Relaxed crystal structures

Cs2MnVF6 (Fm-3m), relaxed in r2SCAN:
{"group": "Fm-3m", "cell": {"a": 8.584}, "sites": [["Cs", "8c", 0.25, 0.25, 0.25], ["Mn", "4a", 0, 0, 0], ["V", "4b", 0.5, 0.5, 0.5], ["F", "24e", 0.2521, 0, 0]]}

Cs2CoMn2S4 (C222), relaxed in r2SCAN:
{"group": "C222", "cell": {"a": 5.787, "b": 14.09, "c": 5.722}, "sites": [["Cs", "4k", 0.25, 0.25, 0.7421], ["Co", "2a", 0, 0, 0], ["Mn", "2b", 0, 0.5, 0], ["Mn", "2d", 0, 0, 0.5], ["S", "8l", 0.2352, 0.0916, 0.2326]]}

Cs2NiMnF6 (R-3m), relaxed in r2SCAN:
{"group": "R-3m", "cell": {"a": 6.164, "c": 29.8}, "sites": [["Cs", "6c", 0, 0, 0.1296], ["Cs", "6c", 0, 0, 0.285], ["Mn", "6c", 0, 0, 0.4055], ["Ni", "3a", 0, 0, 0], ["Ni", "3b", 0, 0, 0.5], ["F", "18h", 0.1434, -0.1434, 0.4565], ["F", "18h", 0.1725, -0.1725, 0.6285]]}

Cs2VMnH6 (Fm-3m), relaxed in r2SCAN:
{"group": "Fm-3m", "cell": {"a": 8.364}, "sites": [["Cs", "8c", 0.25, 0.25, 0.25], ["Mn", "4a", 0, 0, 0], ["V", "4b", 0.5, 0.5, 0.5], ["H", "24e", 0.2505, 0, 0]]}

Cs2MnFeH6 (I4/mmm), relaxed in r2SCAN:
{"group": "I4/mmm", "cell": {"a": 5.992, "c": 8.181}, "sites": [["Cs", "4d", 0, 0.5, 0.25], ["Mn", "2a", 0, 0, 0], ["Fe", "2b", 0, 0, 0.5], ["H", "4e", 0, 0, 0.2326], ["H", "8h", 0.2762, 0.2762, 0]]}

Cs2MnF6 (Fm-3m), relaxed in r2SCAN:
{"group": "Fm-3m", "cell": {"a": 8.94}, "sites": [["Cs", "8c", 0.25, 0.25, 0.25], ["Mn", "4a", 0, 0, 0], ["F", "24e", 0.2028, 0, 0]]}
